Relaxed surfaces of GaAlAsP (I212121)

Miller indices refer to the conventional cell with roughly a = 5.6 Å, b = 5.6 Å, c = 11.1 Å. A slab's termination, or an adsorbate's site, needn't be the most stable one. Unless it was free, the lattice is the bulk crystal's, which may come from another functional.

A (110) slab (6 Al, 6 As, 6 Ga and 6 P atoms), relaxed in r2SCAN with the first 8 atoms held:
24
Lattice="6.8148 0 0 -2.261 6.4288 0 0 0 23.8794" pbc="T T F"
Al 2.874 4.057 10.909
P 5.11 0.001 10.957
Al 0.542 0.765 11.004
As 0.578 3.211 10.957
P 1.705 0 12.926
Ga 3.951 0.768 12.882
As 3.976 3.218 12.926
Ga -0.536 4.054 12.97
As 4.964 0.09 6.782
P 0.476 3.292 6.861
Al 0.258 1.06 7.419
Al 2.522 4.206 7.465
Ga -0.566 3.969 8.882
Ga 4.038 0.814 8.962
P 3.998 3.203 8.979
As -0.537 6.415 8.998
Al 0.638 0.814 14.92
P 0.602 3.195 14.889
As 2.892 6.401 14.872
Al 2.845 3.963 15.007
Ga 3.678 1.053 16.43
Ga -0.88 4.205 16.382
P 3.899 3.281 17.012
As 1.573 0.083 17.09

A (012) slab (12 Al, 12 As, 12 Ga and 12 P atoms), relaxed in r2SCAN:
48
Lattice="5.5711 0 0 0 15.7423 0 0 0 23.8737" pbc="T T F"
As 2.711 0.008 6.762
As 2.72 3.953 6.758
P 2.712 11.777 6.849
P 2.759 7.864 6.871
Al 3.846 13.72 7.424
Ga 3.92 1.974 7.461
Al 3.886 5.937 7.507
Ga 3.827 9.841 7.459
Al 1.501 0.053 8.909
Ga 1.444 3.945 8.881
Al 1.495 7.816 8.861
Ga 1.546 11.799 8.915
P 0.102 1.979 9.007
P 0.099 5.9 9.016
As 0.1 9.825 9.015
As 0.103 13.781 8.986
P 2.858 0.008 10.895
Al 4.273 1.925 10.944
As 2.863 3.934 10.916
As 2.853 7.873 10.929
P 2.863 11.811 10.924
Ga 4.329 5.903 11.007
Al 4.258 9.884 11.036
Ga 4.199 13.784 10.973
Al 1.473 11.771 12.838
Ga 1.543 0.01 12.867
Al 1.488 3.988 12.929
Ga 1.413 7.872 12.9
P 0.078 9.844 12.95
As 0.067 13.783 12.944
As 0.077 1.98 12.958
P 0.073 5.905 12.978
P 2.885 0.014 14.858
P 2.888 3.934 14.866
As 2.888 7.874 14.888
As 2.885 11.83 14.859
Ga 4.229 1.968 14.993
Al 4.286 5.86 14.965
Ga 4.332 9.856 14.959
Al 4.28 13.839 15.013
Ga 1.134 3.939 16.413
Al 1.06 7.935 16.45
Ga 1.041 11.814 16.414
Al 1.1 15.718 16.367
P 5.497 9.879 17.024
P 5.544 13.791 17.003
As 5.506 1.96 17.116
As 5.497 5.906 17.111

A (102) slab (12 Al, 12 As, 12 Ga and 12 P atoms), relaxed in r2SCAN:
48
Lattice="5.5704 0 0 0 15.7432 0 0 0 23.8678" pbc="T T F"
As 4.089 0.977 6.747
As 4.128 12.763 6.768
P 4.124 4.938 6.858
P 4.131 8.862 6.855
Ga 5.251 2.987 7.413
Al 5.214 6.895 7.458
Ga 5.279 10.771 7.499
Al 5.302 14.759 7.468
Ga 2.89 0.925 8.915
Al 2.946 4.923 8.899
Ga 2.887 8.902 8.874
Al 2.831 12.781 8.863
As 1.496 2.947 8.998
As 1.495 6.89 8.996
P 1.491 10.821 9.016
P 1.492 14.745 9.002
P 4.257 0.969 10.896
P 4.247 4.912 10.919
As 4.254 8.858 10.94
As 4.248 12.778 10.898
Ga 0.093 14.79 10.948
Al 0.017 2.94 10.971
Ga 0.078 6.837 11.028
Al 0.158 10.821 11.002
Ga 2.863 4.949 12.84
Al 2.943 0.966 12.865
As 1.469 2.928 12.928
P 1.462 6.874 12.949
Al 2.802 8.846 12.897
Ga 2.878 12.74 12.92
P 1.471 10.818 12.972
As 1.463 14.751 12.97
P 4.277 0.966 14.852
As 4.281 4.896 14.871
As 4.281 8.84 14.869
P 4.277 12.784 14.866
Ga 0.102 2.884 14.994
Al 0.161 6.863 14.968
Ga 0.105 10.861 14.953
Al 0.046 14.749 15.005
Ga 2.493 1.015 16.368
Al 2.429 4.891 16.41
Al 2.517 12.771 16.4
Ga 2.466 8.799 16.454
P 1.346 2.924 17.013
P 1.339 6.849 17.01
As 1.304 10.809 17.121
As 1.342 14.767 17.1

A (001) slab (6 Al, 6 As, 6 Ga and 6 P atoms), relaxed in r2SCAN:
24
Lattice="5.5711 0 0 0 5.5704 0 0 0 30.6231" pbc="T T F"
Ga 1.441 2.773 8.122
As 5.37 1.206 8.209
P 2.941 4.347 8.325
Al 4.188 2.845 9.737
Al 1.382 5.529 9.737
As 2.789 1.396 11.144
P 0.003 4.182 11.138
Ga 1.332 2.795 12.531
Ga 4.24 5.562 12.533
P 0.001 1.395 13.916
As 2.785 4.179 13.934
Al 1.393 0.074 15.312
Al 4.178 2.715 15.312
P 2.785 1.395 16.708
As 0.001 4.179 16.689
Ga 1.453 2.795 18.092
Ga 4.116 5.562 18.09
As 5.568 1.396 19.479
P 2.783 4.182 19.485
Al 4.169 2.845 20.886
Al 1.403 5.529 20.887
P 5.416 4.347 22.298
As 2.987 1.206 22.414
Ga 1.345 2.773 22.501
